Relaxed crystal structures

Nb48C16As (P1), no spin, relaxed in r2SCAN:
{"group": "P1", "cell": {"a": 10.631, "b": 10.84, "c": 11.094, "alpha": 71.22, "beta": 107.83, "gamma": 69.68}, "sites": [["Nb", "1a", 0.1748, 0.0752, 0.125], ["Nb", "1a", 0.9449, 0.3384, 0.1433], ["Nb", "1a", 0.688, 0.5704, 0.1424], ["Nb", "1a", 0.4425, 0.8144, 0.1428], ["Nb", "1a", 0.1917, 0.0709, 0.6427], ["Nb", "1a", 0.943, 0.3165, 0.6469], ["Nb", "1a", 0.6934, 0.5688, 0.6415], ["Nb", "1a", 0.4585, 0.8021, 0.6654], ["Nb", "1a", 0.3493, 0.4123, 0.3944], ["Nb", "1a", 0.1004, 0.6568, 0.3961], ["Nb", "1a", 0.8464, 0.9096, 0.3926], ["Nb", "1a", 0.6012, 0.16, 0.3908], ["Nb", "1a", 0.3498, 0.4108, 0.8942], ["Nb", "1a", 0.1004, 0.6602, 0.8913], ["Nb", "1a", 0.8455, 0.9122, 0.8893], ["Nb", "1a", 0.5978, 0.1582, 0.8922], ["Nb", "1a", 0.2767, 0.3129, 0.1422], ["Nb", "1a", 0.0292, 0.5586, 0.1423], ["Nb", "1a", 0.7734, 0.8063, 0.1428], ["Nb", "1a", 0.5239, 0.0657, 0.1384], ["Nb", "1a", 0.2753, 0.3148, 0.645], ["Nb", "1a", 0.0267, 0.565, 0.6434], ["Nb", "1a", 0.7786, 0.8139, 0.6448], ["Nb", "1a", 0.5254, 0.0648, 0.6439], ["Nb", "1a", 0.4509, 0.4791, 0.1424], ["Nb", "1a", 0.1965, 0.7292, 0.1386], ["Nb", "1a", 0.9442, 0.9617, 0.1405], ["Nb", "1a", 0.7091, 0.2237, 0.1397], ["Nb", "1a", 0.4522, 0.4782, 0.6478], ["Nb", "1a", 0.1979, 0.7349, 0.6402], ["Nb", "1a", 0.9481, 0.9843, 0.6413], ["Nb", "1a", 0.6998, 0.2301, 0.6457], ["Nb", "1a", 0.2616, 0.1882, 0.3947], ["Nb", "1a", 1.0148, 0.4181, 0.3958], ["Nb", "1a", 0.7711, 0.658, 0.3947], ["Nb", "1a", 0.543, 0.9043, 0.3912], ["Nb", "1a", 0.2639, 0.1649, 0.8924], ["Nb", "1a", 1.0154, 0.4193, 0.8898], ["Nb", "1a", 0.7659, 0.6677, 0.8933], ["Nb", "1a", 0.5126, 0.9158, 0.8938], ["Nb", "1a", 0.0595, 0.0194, 0.3762], ["Nb", "1a", 0.839, 0.2513, 0.3914], ["Nb", "1a", 0.5967, 0.4892, 0.3943], ["Nb", "1a", 0.3514, 0.7196, 0.3924], ["Nb", "1a", 0.0884, -0.0025, 0.8902], ["Nb", "1a", 0.8413, 0.2515, 0.9011], ["Nb", "1a", 0.5931, 0.4977, 0.8957], ["Nb", "1a", 0.3404, 0.7466, 0.8931], ["C", "1a", 0.2415, 0.5182, 0.1423], ["C", "1a", 0.9878, 0.7578, 0.1424], ["C", "1a", 0.7353, 0.0137, 0.1415], ["C", "1a", 0.4924, 0.2697, 0.1423], ["C", "1a", 0.2402, 0.5219, 0.6455], ["C", "1a", 0.989, 0.773, 0.6419], ["C", "1a", 0.737, 0.0235, 0.6403], ["C", "1a", 0.4886, 0.2712, 0.6439], ["As", "1a", 0.308, 0.953, 0.3979], ["C", "1a", 0.0508, 0.2131, 0.3947], ["C", "1a", 0.8047, 0.4551, 0.3954], ["C", "1a", 0.5581, 0.7001, 0.3924], ["C", "1a", 0.2996, 0.9576, 0.892], ["C", "1a", 0.0481, 0.212, 0.8893], ["C", "1a", 0.8023, 0.463, 0.8902], ["C", "1a", 0.5547, 0.7064, 0.9005], ["C", "1a", 0.953, 0.1494, 0.1395]]}
